Relaxed structures from a DFT study of the reaction O-Ru(EtCp)* + H2O → O-Ru(OH)* + EtCpH (co-reactant's ligand exchange; following O-H* + Ru(EtCp)(dmpd) → O-Ru(EtCp)* + Hdmpd; the grafted Ru is bonded to one O and one OH of the surface; dmpd = 2,4-dimethylpentadienyl) on α-cristobalite SiO2(101) with 4.9 single silanols per nm²

They can include metastable forms and reference structures, such as a clean host or a free molecule. Learned potentials proposed many of the starting structures, and made any amorphous part.

A slab (C7H24O64RuSi32), relaxed in r2SCAN+rVV10 with the first 40 atoms held:
128
Lattice="12.8567 0 0 -2.0524 12.6918 0 0 0 25" pbc="T T F"
H 7.08 2.814 6
H 3.353 5.987 6
H -0.375 9.16 6
H 8.755 12.333 6
H 1.73 0.184 6.474
H 10.859 3.357 6.474
H 7.132 6.53 6.474
H 3.405 9.703 6.474
O 5.86 1.102 7.332
O 2.133 4.275 7.332
O 11.262 7.448 7.332
O 7.535 10.621 7.332
Si 6.589 2.542 7.355
Si 2.862 5.715 7.355
Si -0.866 8.888 7.355
Si 8.264 12.061 7.355
Si 2.254 0.295 7.843
O 9.267 0.518 7.774
Si 11.383 3.467 7.843
O 5.539 3.691 7.774
Si 7.656 6.64 7.843
O 1.812 6.864 7.774
Si 3.929 9.813 7.843
O 10.941 10.037 7.774
O 0 2.816 7.898
O 9.129 5.989 7.898
O 5.402 9.162 7.898
O 1.675 12.335 7.898
Si 5.232 0.017 8.345
O 2.383 1.84 8.29
Si 1.505 3.19 8.345
O 11.512 5.013 8.29
Si 10.634 6.363 8.345
O 7.785 8.186 8.29
Si 6.907 9.536 8.345
O 4.058 11.358 8.29
O 7.806 2.577 8.414
O 4.078 5.75 8.414
O 0.351 8.923 8.414
O 9.481 12.096 8.414
Si 9.105 1.72 8.853
O 10.406 2.676 8.864
Si 5.377 4.889 8.853
O 6.679 5.847 8.865
Si 1.652 8.067 8.857
O 2.957 9.018 8.862
Si 10.78 11.238 8.852
O -0.778 12.196 8.862
O 5.281 0.701 9.795
O 1.517 3.817 9.834
O 10.65 7 9.827
O 6.899 10.17 9.832
O 5.179 4.299 10.345
O 10.578 10.663 10.348
O 8.921 1.148 10.357
O 1.476 7.514 10.367
O 1.709 11.704 11.075
Si 4.537 0.426 11.193
O 9.153 5.369 11.244
O -0.003 2.22 11.27
Si 0.841 3.604 11.279
Si 9.96 6.774 11.261
O 5.461 8.526 11.296
Si 6.24 9.944 11.284
O 3.517 1.639 11.495
O -0.127 4.857 11.604
O 8.956 7.999 11.583
O 5.22 11.151 11.633
Si 9.37 1.377 11.897
Si 5.618 4.504 11.89
Si 1.913 7.785 11.908
Si 11.068 10.892 11.878
O -0.316 10.305 12.12
O 10.829 0.766 12.196
O 7.101 3.927 12.16
O 3.367 7.157 12.224
O -1.699 12.466 12.231
O 5.698 0.474 12.327
O 9.479 2.946 12.261
O 5.71 6.073 12.253
O 2.037 9.351 12.253
Si 1.232 10.766 12.337
Si 12.383 1.146 12.397
O 1.987 3.574 12.423
Si 8.644 4.322 12.381
O 11.108 6.787 12.402
Si 4.932 7.474 12.421
O 7.416 9.988 12.399
Si 3.311 2.682 12.719
Si -0.394 5.971 12.749
Si 8.74 9.118 12.736
Si 4.954 12.328 12.708
O 8.296 0.598 12.836
O 4.572 3.696 12.826
O 10.014 10.107 12.834
O 0.835 7.016 12.85
O 1.575 11.605 13.644
O 8.881 5.006 13.844
O -0.21 1.787 13.873
O 5.221 8.091 13.9
H 3.276 0.894 14.046
O 3.022 1.836 14.078
H 0.705 1.726 14.183
H 9.79 4.966 14.173
O -0.722 5.243 14.172
H 6.152 8.114 14.164
O 8.393 8.384 14.152
O 4.58 11.661 14.181
H -0.306 4.392 14.342
H 8.755 7.502 14.29
H 5.266 11.133 14.603
H -0.465 11.678 15.057
Ru 2.686 10.791 15.171
H 3.102 8.01 15.391
H 0.568 8.95 15.458
C 2.757 8.863 15.956
C 1.409 9.37 15.991
H -1.317 10.425 15.961
C -0.865 11.416 16.038
H -1.66 12.12 16.289
C 3.581 9.701 16.777
C 1.399 10.56 16.791
H 4.637 9.57 16.96
C 0.238 11.45 17.091
H 0.612 12.473 17.207
C 2.757 10.758 17.263
H 3.084 11.59 17.87
H -0.172 11.166 18.069

A slab (C7H26O65RuSi32), relaxed in r2SCAN+rVV10 with the first 40 atoms held:
131
Lattice="12.8567 0 0 -2.0524 12.6918 0 0 0 27.5" pbc="T T F"
H 7.08 2.814 6
H 3.353 5.987 6
H -0.375 9.16 6
H 8.755 12.333 6
H 1.73 0.184 6.474
H 10.859 3.357 6.474
H 7.132 6.53 6.474
H 3.405 9.703 6.474
O 5.86 1.102 7.332
O 2.133 4.275 7.332
O 11.262 7.448 7.332
O 7.535 10.621 7.332
Si 6.589 2.542 7.355
Si 2.862 5.715 7.355
Si -0.866 8.888 7.355
Si 8.264 12.061 7.355
Si 2.254 0.295 7.843
O 9.267 0.518 7.773
Si 11.383 3.467 7.843
O 5.539 3.691 7.773
Si 7.656 6.64 7.843
O 1.812 6.864 7.773
Si 3.929 9.813 7.843
O 10.941 10.037 7.773
O 0 2.816 7.898
O 9.129 5.989 7.898
O 5.402 9.162 7.898
O 1.675 12.335 7.898
Si 5.232 0.017 8.345
O 2.383 1.84 8.29
Si 1.505 3.19 8.345
O 11.512 5.013 8.29
Si 10.634 6.363 8.345
O 7.785 8.186 8.29
Si 6.907 9.536 8.345
O 4.058 11.358 8.29
O 7.806 2.577 8.414
O 4.078 5.75 8.414
O 0.351 8.923 8.414
O 9.481 12.096 8.414
Si 9.105 1.721 8.848
Si 10.776 11.238 8.85
O 10.408 2.676 8.863
Si 5.377 4.891 8.857
O 6.68 5.845 8.865
Si 1.65 8.07 8.861
O 2.959 9.014 8.862
O -0.776 12.19 8.865
O 5.313 0.642 9.821
O 1.529 3.801 9.842
O 10.664 7.001 9.823
O 6.909 10.162 9.833
O 8.912 1.153 10.347
O 10.526 10.668 10.338
O 5.177 4.326 10.362
O 1.451 7.557 10.383
O 1.753 11.634 11.148
Si 4.594 0.35 11.229
O 9.186 5.324 11.206
O 0.046 2.147 11.255
Si 0.874 3.541 11.291
Si 9.977 6.738 11.252
O 5.487 8.469 11.263
Si 6.255 9.897 11.28
O 3.57 1.575 11.489
O -0.105 4.775 11.646
O 8.952 7.936 11.588
O 5.227 11.09 11.645
Si 9.379 1.368 11.88
Si 5.626 4.498 11.91
Si 1.889 7.781 11.931
Si 11.037 10.843 11.863
O -0.35 10.22 12.018
O 10.838 0.736 12.135
O 7.118 3.932 12.146
O 3.356 7.153 12.181
O 9.501 2.931 12.269
O 5.687 6.055 12.337
O -1.701 12.405 12.273
O 5.728 0.375 12.39
Si 12.386 1.095 12.382
O 2.025 3.481 12.432
Si 8.666 4.308 12.364
O 11.127 6.737 12.388
Si 4.913 7.469 12.411
O 1.995 9.326 12.385
O 7.421 9.922 12.4
Si 1.154 10.726 12.378
Si 3.365 2.609 12.715
Si 8.737 9.051 12.745
O 8.311 0.601 12.815
O 4.605 3.644 12.837
Si -0.389 5.913 12.762
O 10.005 10.047 12.826
Si 5.028 12.255 12.75
O 0.842 6.955 12.856
O 1.272 11.631 13.693
O 8.898 5.026 13.813
H 3.112 0.73 13.859
O -0.26 1.765 13.856
O 5.126 8.176 13.868
O 3.161 1.701 14.06
H 0.615 1.653 14.244
H 9.801 4.98 14.157
O -0.741 5.211 14.191
H 8.68 7.382 14.236
H 6.037 8.224 14.188
O 8.419 8.308 14.16
O 4.889 11.611 14.247
H 4.615 10.685 14.295
H -0.353 4.348 14.368
H 2.752 8.253 15.013
H 0.07 8.585 14.956
H 4.498 0.785 15.216
H -1.373 11.278 15.2
H 3.666 12.52 15.304
H 10.798 9.666 15.391
Ru 1.731 10.85 15.536
O 4.875 0.059 15.741
C 2.162 8.811 15.725
C 0.745 8.993 15.693
C 11.004 10.601 15.912
H 10.045 11.032 16.202
C 0.396 9.859 16.792
C 2.689 9.512 16.871
C -0.962 10.379 17.128
H 3.728 9.56 17.16
C 1.601 10.142 17.532
H -0.844 11.312 17.689
H -1.443 9.67 17.815
H 1.664 10.784 18.399

A slab (C7H26O65RuSi32), relaxed in r2SCAN+rVV10 with the first 40 atoms held:
131
Lattice="12.8567 0 0 -2.0524 12.6918 0 0 0 27.5" pbc="T T F"
H 7.08 2.814 6
H 3.353 5.987 6
H -0.375 9.16 6
H 8.755 12.333 6
H 1.73 0.184 6.474
H 10.859 3.357 6.474
H 7.132 6.53 6.474
H 3.405 9.703 6.474
O 5.86 1.102 7.332
O 2.133 4.275 7.332
O 11.262 7.448 7.332
O 7.535 10.621 7.332
Si 6.589 2.542 7.355
Si 2.862 5.715 7.355
Si -0.866 8.888 7.355
Si 8.264 12.061 7.355
Si 2.254 0.295 7.843
O 9.267 0.518 7.773
Si 11.383 3.467 7.843
O 5.539 3.691 7.773
Si 7.656 6.64 7.843
O 1.812 6.864 7.773
Si 3.929 9.813 7.843
O 10.941 10.037 7.773
O 0 2.816 7.898
O 9.129 5.989 7.898
O 5.402 9.162 7.898
O 1.675 12.335 7.898
Si 5.232 0.017 8.345
O 2.383 1.84 8.29
Si 1.505 3.19 8.345
O 11.512 5.013 8.29
Si 10.634 6.363 8.345
O 7.785 8.186 8.29
Si 6.907 9.536 8.345
O 4.058 11.358 8.29
O 7.806 2.577 8.414
O 4.078 5.75 8.414
O 0.351 8.923 8.414
O 9.481 12.096 8.414
Si 9.106 1.722 8.846
O 10.408 2.676 8.863
Si 5.376 4.889 8.855
O 6.679 5.846 8.865
Si 1.651 8.07 8.862
O 2.958 9.016 8.862
Si 10.777 11.238 8.852
O -0.775 12.191 8.864
O 5.307 0.636 9.823
O 1.534 3.814 9.835
O 10.667 7.001 9.824
O 6.887 10.173 9.83
O 8.914 1.153 10.344
O 5.177 4.297 10.347
O 10.541 10.677 10.348
O 1.461 7.556 10.386
Si 4.591 0.36 11.236
O 0.047 2.16 11.236
O 9.163 5.357 11.215
O 1.754 11.642 11.192
Si 0.868 3.557 11.277
Si 9.978 6.757 11.255
O 5.477 8.5 11.284
Si 6.242 9.93 11.287
O 3.56 1.584 11.478
O -0.117 4.787 11.626
O 8.974 7.976 11.582
O 5.224 11.126 11.669
Si 9.386 1.386 11.873
Si 5.632 4.487 11.89
Si 1.903 7.773 11.935
Si 11.045 10.866 11.876
O 10.843 0.749 12.13
O 7.12 3.914 12.139
O -0.346 10.24 12.055
O 9.52 2.953 12.241
O 3.369 7.148 12.193
O 5.704 6.05 12.273
O -1.691 12.431 12.276
O 5.723 0.409 12.395
Si 12.388 1.117 12.372
O 2.019 3.503 12.419
Si 8.663 4.316 12.358
O 11.126 6.743 12.394
Si 4.931 7.461 12.41
O 1.998 9.316 12.396
O 7.428 9.962 12.384
Si 1.167 10.719 12.416
Si 3.354 2.627 12.694
Si 8.735 9.087 12.738
O 8.317 0.639 12.819
O 4.603 3.649 12.828
Si -0.39 5.914 12.757
O 10.004 10.084 12.842
Si 5.028 12.298 12.772
O 0.848 6.947 12.857
O -0.259 1.811 13.837
O 8.886 5.015 13.818
O 1.299 11.589 13.754
H 3.081 0.748 13.85
O 5.19 8.096 13.885
O 3.13 1.718 14.042
H 6.115 8.211 14.145
O 8.375 8.333 14.139
H 0.616 1.701 14.228
H 9.789 4.974 14.162
O -0.721 5.186 14.179
H 8.679 7.423 14.239
H -0.393 4.288 14.296
O 4.911 11.717 14.29
H 4.306 10.972 14.446
H -0.886 9.126 14.537
H 1.476 8.182 14.988
H 4.425 0.984 15.166
H 5.743 0.172 15.334
H -0.894 7.632 15.483
C -1.213 8.676 15.476
H 10.554 8.7 15.491
H 3.981 8.942 15.629
Ru 1.957 10.964 15.599
O 4.857 0.305 15.716
C 1.748 8.863 15.779
C 3.081 9.274 16.127
C -0.645 9.425 16.673
C 0.845 9.528 16.665
H -1.07 10.433 16.73
C 3.007 10.151 17.26
H -0.944 8.923 17.601
C 1.634 10.326 17.579
H 3.841 10.639 17.741
H 1.236 10.968 18.352

A slab (C7H26O65RuSi32), relaxed in r2SCAN+rVV10 with the first 40 atoms held:
131
Lattice="12.8567 0 0 -2.0524 12.6918 0 0 0 27.5" pbc="T T F"
H 7.08 2.814 6
H 3.353 5.987 6
H -0.375 9.16 6
H 8.755 12.333 6
H 1.73 0.184 6.474
H 10.859 3.357 6.474
H 7.132 6.53 6.474
H 3.405 9.703 6.474
O 5.86 1.102 7.332
O 2.133 4.275 7.332
O 11.262 7.448 7.332
O 7.535 10.621 7.332
Si 6.589 2.542 7.355
Si 2.862 5.715 7.355
Si -0.866 8.888 7.355
Si 8.264 12.061 7.355
Si 2.254 0.295 7.843
O 9.267 0.518 7.773
Si 11.383 3.467 7.843
O 5.539 3.691 7.773
Si 7.656 6.64 7.843
O 1.812 6.864 7.773
Si 3.929 9.813 7.843
O 10.941 10.037 7.773
O 0 2.816 7.898
O 9.129 5.989 7.898
O 5.402 9.162 7.898
O 1.675 12.335 7.898
Si 5.232 0.017 8.345
O 2.383 1.84 8.29
Si 1.505 3.19 8.345
O 11.512 5.013 8.29
Si 10.634 6.363 8.345
O 7.785 8.186 8.29
Si 6.907 9.536 8.345
O 4.058 11.358 8.29
O 7.806 2.577 8.414
O 4.078 5.75 8.414
O 0.351 8.923 8.414
O 9.481 12.096 8.414
Si 9.105 1.721 8.849
O 10.408 2.675 8.864
Si 5.376 4.891 8.858
O 6.68 5.845 8.865
Si 1.65 8.07 8.859
O 2.959 9.015 8.862
Si 10.775 11.237 8.851
O -0.776 12.189 8.865
O 5.317 0.65 9.817
O 1.533 3.801 9.842
O 10.663 6.998 9.826
O 6.91 10.165 9.832
O 8.908 1.152 10.347
O 10.519 10.67 10.341
O 5.176 4.329 10.363
O 1.453 7.549 10.378
O 1.765 11.633 11.132
Si 4.598 0.352 11.224
O 0.049 2.144 11.247
O 9.191 5.323 11.216
Si 0.877 3.537 11.289
Si 9.985 6.735 11.259
O 5.507 8.464 11.266
Si 6.267 9.897 11.282
O 3.571 1.573 11.488
O -0.103 4.771 11.643
O 8.966 7.937 11.6
O 5.23 11.081 11.654
Si 9.378 1.361 11.881
Si 5.627 4.496 11.912
Si 1.896 7.777 11.923
Si 11.043 10.844 11.863
O -0.342 10.221 11.997
O 10.839 0.732 12.128
O 7.119 3.928 12.143
O 3.365 7.155 12.174
O 9.499 2.923 12.273
O 5.69 6.051 12.346
O -1.697 12.405 12.274
O 5.733 0.379 12.383
Si 12.387 1.095 12.376
O 2.026 3.477 12.432
Si 8.667 4.302 12.368
O 11.137 6.732 12.393
Si 4.922 7.468 12.411
O 2.001 9.324 12.367
O 7.439 9.933 12.395
Si 1.162 10.723 12.358
Si 3.366 2.606 12.716
O 8.315 0.588 12.819
O 4.606 3.641 12.837
Si -0.378 5.907 12.763
Si 8.749 9.056 12.753
O 10.025 10.044 12.842
Si 5.024 12.251 12.753
O 0.853 6.95 12.852
O 1.279 11.627 13.672
H 3.119 0.725 13.849
O -0.262 1.774 13.846
O 8.894 5.014 13.821
O 5.135 8.182 13.867
O 3.161 1.694 14.058
H 0.608 1.65 14.242
H 9.794 4.966 14.169
O -0.716 5.2 14.192
H 6.047 8.212 14.188
O 8.406 8.321 14.166
O 4.848 11.599 14.245
H -0.353 4.322 14.346
H 8.693 7.405 14.264
H 4.668 10.65 14.273
H -0.212 8.652 14.847
H 2.466 8.203 14.931
H 4.433 0.717 15.281
H 3.566 12.413 15.298
Ru 1.55 10.811 15.534
C 0.477 8.997 15.605
C 1.884 8.756 15.654
O 2.746 12.656 15.775
H 4.485 9.268 16.346
C 0.161 9.821 16.738
C 2.434 9.389 16.834
H -0.814 10.228 16.966
C 3.868 9.324 17.248
C 1.354 10.031 17.508
H 4.132 11.439 17.649
H 4.031 8.372 17.771
C 4.318 10.479 18.133
H 5.384 10.405 18.349
H 1.427 10.63 18.402
H 3.787 10.476 19.086

A slab (C7H26O65RuSi32), relaxed in r2SCAN+rVV10 with the first 40 atoms held:
131
Lattice="12.8567 0 0 -2.0524 12.6918 0 0 0 27.5" pbc="T T F"
H 7.08 2.814 6
H 3.353 5.987 6
H -0.375 9.16 6
H 8.755 12.333 6
H 1.73 0.184 6.474
H 10.859 3.357 6.474
H 7.132 6.53 6.474
H 3.405 9.703 6.474
O 5.86 1.102 7.332
O 2.133 4.275 7.332
O 11.262 7.448 7.332
O 7.535 10.621 7.332
Si 6.589 2.542 7.355
Si 2.862 5.715 7.355
Si -0.866 8.888 7.355
Si 8.264 12.061 7.355
Si 2.254 0.294 7.843
O 9.266 0.518 7.774
Si 11.383 3.467 7.843
O 5.539 3.691 7.774
Si 7.656 6.64 7.843
O 1.812 6.864 7.774
Si 3.929 9.813 7.843
O 10.942 10.037 7.774
O 0 2.816 7.898
O 9.129 5.989 7.898
O 5.402 9.162 7.898
O 1.675 12.335 7.898
Si 5.232 0.017 8.345
O 2.383 1.84 8.29
Si 1.505 3.19 8.345
O 11.512 5.013 8.29
Si 10.634 6.363 8.345
O 7.785 8.186 8.29
Si 6.907 9.536 8.345
O 4.058 11.358 8.29
O 7.806 2.577 8.414
O 4.078 5.75 8.414
O 0.351 8.923 8.414
O 9.48 12.096 8.414
Si 9.105 1.721 8.848
O 10.408 2.675 8.864
Si 5.376 4.89 8.858
O 6.68 5.845 8.865
Si 1.65 8.07 8.861
O 2.959 9.014 8.862
Si 10.776 11.238 8.85
O -0.776 12.191 8.865
O 5.314 0.644 9.82
O 1.53 3.802 9.842
O 10.663 7.001 9.824
O 6.907 10.164 9.833
O 8.913 1.152 10.347
O 10.529 10.667 10.338
O 5.177 4.324 10.361
O 1.45 7.557 10.383
O 1.755 11.635 11.149
Si 4.595 0.352 11.229
O 9.186 5.326 11.209
O 0.046 2.149 11.256
Si 0.875 3.542 11.291
Si 9.978 6.739 11.254
O 5.49 8.471 11.265
Si 6.256 9.9 11.282
O 3.57 1.576 11.488
O -0.104 4.777 11.647
O 8.955 7.937 11.593
O 5.227 11.091 11.651
Si 9.382 1.366 11.88
Si 5.629 4.497 11.909
Si 1.893 7.781 11.929
Si 11.042 10.845 11.863
O -0.346 10.221 12.021
O 10.84 0.733 12.134
O 7.12 3.928 12.145
O 3.359 7.15 12.176
O 9.504 2.93 12.267
O 5.691 6.054 12.333
O -1.696 12.407 12.27
O 5.729 0.379 12.388
Si 12.387 1.095 12.382
O 2.026 3.482 12.432
Si 8.668 4.306 12.364
O 11.129 6.738 12.389
Si 4.916 7.467 12.41
O 2 9.325 12.382
O 7.424 9.925 12.399
Si 1.159 10.725 12.379
Si 3.365 2.61 12.713
Si 8.74 9.055 12.747
O 8.313 0.602 12.817
O 4.607 3.644 12.836
Si -0.386 5.915 12.762
O 10.009 10.051 12.826
Si 5.027 12.259 12.753
O 0.846 6.956 12.856
O 1.28 11.628 13.695
O 8.899 5.02 13.815
H 3.115 0.73 13.856
O -0.259 1.763 13.857
O 5.125 8.168 13.869
O 3.161 1.701 14.058
H 0.617 1.652 14.243
H 9.801 4.973 14.159
O -0.736 5.217 14.193
H 6.035 8.224 14.189
O 8.422 8.32 14.166
H 8.692 7.397 14.251
H 4.58 10.707 14.308
O 4.884 11.623 14.253
H -0.34 4.359 14.377
H 0.115 8.555 14.944
H 2.803 8.274 15.004
H 4.474 0.794 15.23
H -1.351 11.303 15.243
H 10.848 9.671 15.33
H 3.652 12.541 15.317
Ru 1.73 10.85 15.541
C 2.2 8.818 15.717
C 0.781 8.972 15.684
O 4.858 0.068 15.753
C 11.026 10.578 15.906
H 10.054 10.975 16.201
C 0.412 9.82 16.79
C 2.712 9.524 16.867
C -0.96 10.304 17.126
H 3.75 9.594 17.156
C 1.61 10.124 17.533
H -0.867 11.205 17.739
H -1.444 9.55 17.761
H 1.657 10.759 18.405

A slab (C7H24O64RuSi32), relaxed in r2SCAN+rVV10 with the first 40 atoms held:
128
Lattice="12.8567 0 0 -2.0524 12.6918 0 0 0 27.5" pbc="T T F"
H 7.08 2.814 6
H 3.353 5.987 6
H -0.375 9.16 6
H 8.755 12.333 6
H 1.73 0.184 6.474
H 10.859 3.357 6.474
H 7.132 6.53 6.474
H 3.405 9.703 6.474
O 5.86 1.102 7.332
O 2.133 4.275 7.332
O 11.262 7.448 7.332
O 7.535 10.621 7.332
Si 6.589 2.542 7.355
Si 2.862 5.715 7.355
Si -0.866 8.888 7.355
Si 8.264 12.061 7.355
Si 2.254 0.295 7.843
O 9.267 0.518 7.773
Si 11.383 3.467 7.843
O 5.539 3.691 7.773
Si 7.656 6.64 7.843
O 1.812 6.864 7.773
Si 3.929 9.813 7.843
O 10.941 10.037 7.773
O 0 2.816 7.898
O 9.129 5.989 7.898
O 5.402 9.162 7.898
O 1.675 12.335 7.898
Si 5.232 0.017 8.345
O 2.383 1.84 8.29
Si 1.505 3.19 8.345
O 11.512 5.013 8.29
Si 10.634 6.363 8.345
O 7.785 8.186 8.29
Si 6.907 9.536 8.345
O 4.058 11.358 8.29
O 7.806 2.577 8.414
O 4.078 5.75 8.414
O 0.351 8.923 8.414
O 9.481 12.096 8.414
Si 9.105 1.72 8.853
O 10.406 2.676 8.864
Si 5.376 4.889 8.854
O 6.679 5.847 8.864
Si 1.652 8.067 8.857
O 2.957 9.018 8.861
Si 10.78 11.238 8.852
O -0.778 12.196 8.862
O 5.282 0.702 9.794
O 1.517 3.817 9.834
O 10.65 7 9.827
O 6.898 10.171 9.833
O 5.179 4.298 10.345
O 10.577 10.662 10.348
O 8.921 1.148 10.357
O 1.477 7.513 10.367
O 1.71 11.704 11.072
Si 4.537 0.426 11.192
O 9.155 5.367 11.244
O -0.004 2.22 11.27
Si 0.841 3.604 11.28
Si 9.96 6.774 11.261
O 5.463 8.524 11.297
Si 6.241 9.943 11.285
O 3.517 1.639 11.493
O -0.125 4.857 11.606
O 8.956 7.998 11.583
O 5.219 11.148 11.636
Si 9.37 1.376 11.897
Si 5.619 4.503 11.89
Si 1.914 7.786 11.908
Si 11.068 10.891 11.877
O -0.314 10.304 12.117
O 10.829 0.765 12.196
O 7.102 3.926 12.159
O 3.368 7.157 12.225
O -1.698 12.465 12.229
O 5.699 0.474 12.325
O 9.48 2.944 12.261
O 5.711 6.071 12.252
O 2.039 9.352 12.25
Si 1.233 10.766 12.334
Si 12.383 1.145 12.397
O 1.988 3.573 12.424
Si 8.645 4.321 12.381
O 11.109 6.788 12.401
Si 4.933 7.473 12.421
O 7.418 9.988 12.398
Si 3.311 2.68 12.719
Si -0.394 5.972 12.75
Si 8.742 9.118 12.736
Si 4.953 12.326 12.709
O 8.297 0.596 12.836
O 4.573 3.694 12.826
O 10.016 10.106 12.834
O 0.836 7.018 12.851
O 1.575 11.607 13.64
O 8.881 5.006 13.844
O -0.21 1.785 13.873
O 5.223 8.089 13.9
H 3.276 0.891 14.045
O 3.022 1.834 14.077
H 0.706 1.725 14.182
H 9.79 4.966 14.173
O -0.722 5.247 14.173
H 6.153 8.112 14.165
O 8.396 8.383 14.152
O 4.576 11.662 14.182
H -0.307 4.395 14.344
H 8.757 7.5 14.29
H 5.262 11.139 14.609
H -0.476 11.656 15.026
Ru 2.68 10.796 15.173
H 3.126 8.02 15.408
H 0.583 8.933 15.441
H -1.327 10.394 15.919
C 2.767 8.872 15.967
C 1.412 9.364 15.985
C -0.886 11.389 16.002
H -1.69 12.085 16.245
C 3.57 9.722 16.794
C 1.379 10.556 16.781
H 4.625 9.603 16.993
C 0.204 11.433 17.068
H 0.566 12.459 17.189
C 2.729 10.772 17.265
H 3.041 11.612 17.87
H -0.215 11.144 18.041

A slab (H16O65RuSi32), relaxed in r2SCAN+rVV10 with the first 40 atoms held:
114
Lattice="12.8567 0 0 -2.0524 12.6918 0 0 0 27.5" pbc="T T F"
H 7.08 2.814 6
H 3.353 5.987 6
H -0.375 9.16 6
H 8.755 12.333 6
H 1.73 0.184 6.474
H 10.859 3.357 6.474
H 7.132 6.53 6.474
H 3.405 9.703 6.474
O 5.86 1.102 7.332
O 2.133 4.275 7.332
O 11.262 7.448 7.332
O 7.535 10.621 7.332
Si 6.589 2.542 7.355
Si 2.862 5.715 7.355
Si -0.866 8.888 7.355
Si 8.264 12.061 7.355
Si 2.254 0.295 7.843
O 9.267 0.518 7.773
Si 11.383 3.467 7.843
O 5.539 3.691 7.773
Si 7.656 6.64 7.843
O 1.812 6.864 7.773
Si 3.929 9.813 7.843
O 10.941 10.037 7.773
O 0 2.816 7.898
O 9.129 5.989 7.898
O 5.402 9.162 7.898
O 1.675 12.335 7.898
Si 5.232 0.017 8.345
O 2.383 1.84 8.29
Si 1.505 3.19 8.345
O 11.512 5.013 8.29
Si 10.634 6.363 8.345
O 7.785 8.186 8.29
Si 6.907 9.536 8.345
O 4.058 11.358 8.29
O 7.806 2.577 8.414
O 4.078 5.75 8.414
O 0.351 8.923 8.414
O 9.481 12.096 8.414
Si 9.101 1.719 8.848
Si 5.38 4.894 8.85
O 10.408 2.669 8.867
O 6.681 5.849 8.864
Si 1.649 8.065 8.855
O 2.955 9.016 8.862
Si 10.784 11.236 8.862
O -0.781 12.204 8.86
O 5.248 0.708 9.796
O 10.666 6.998 9.824
O 6.898 10.183 9.83
O 1.533 3.772 9.856
O 8.862 1.145 10.341
O 1.449 7.48 10.346
O 5.198 4.326 10.352
O 10.628 10.674 10.371
O 1.669 11.649 11.037
Si 4.492 0.359 11.168
O 9.246 5.3 11.232
O 5.525 8.466 11.249
O 0.012 2.173 11.305
Si 0.871 3.548 11.308
Si 10.009 6.73 11.267
Si 6.291 9.888 11.293
O 3.523 1.585 11.576
O -0.096 4.796 11.634
O 8.975 7.918 11.612
O 5.245 11.046 11.735
Si 9.357 1.331 11.868
Si 5.681 4.526 11.884
Si 1.936 7.73 11.876
Si -1.748 10.854 11.917
O 10.809 0.664 12.061
O 7.154 3.917 12.123
O 3.403 7.085 12.097
O 2.073 9.291 12.214
O -0.272 10.293 12.191
O 5.676 0.312 12.288
O 9.514 2.884 12.275
O 5.776 6.077 12.306
O -1.719 12.421 12.33
Si 12.335 1.089 12.384
Si 8.704 4.278 12.374
O 11.168 6.76 12.392
Si 4.94 7.457 12.384
O 7.476 9.929 12.386
Si 1.296 10.719 12.36
O 2.018 3.506 12.461
Si 3.388 2.694 12.739
O 8.283 0.577 12.829
O 4.623 3.724 12.811
Si -0.352 5.929 12.764
O 0.897 6.946 12.846
Si 8.781 9.049 12.758
O 10.061 10.028 12.839
Si 4.989 12.254 12.763
O 1.747 11.494 13.654
O 12.488 1.814 13.84
O 8.928 4.969 13.833
O 5.097 8.159 13.844
O 3.274 1.856 14.162
H 9.833 4.941 14.173
O -0.701 5.207 14.184
H 5.992 8.205 14.205
O 8.425 8.343 14.179
H -0.324 4.333 14.334
H 8.748 7.447 14.323
H 4.243 10.82 14.332
O 4.58 11.729 14.285
Ru 4.859 0.407 14.354
H -0.141 1.249 14.582
H 3.376 2.281 15.03
O 4.743 1.154 16.102
H 5.261 0.743 16.801
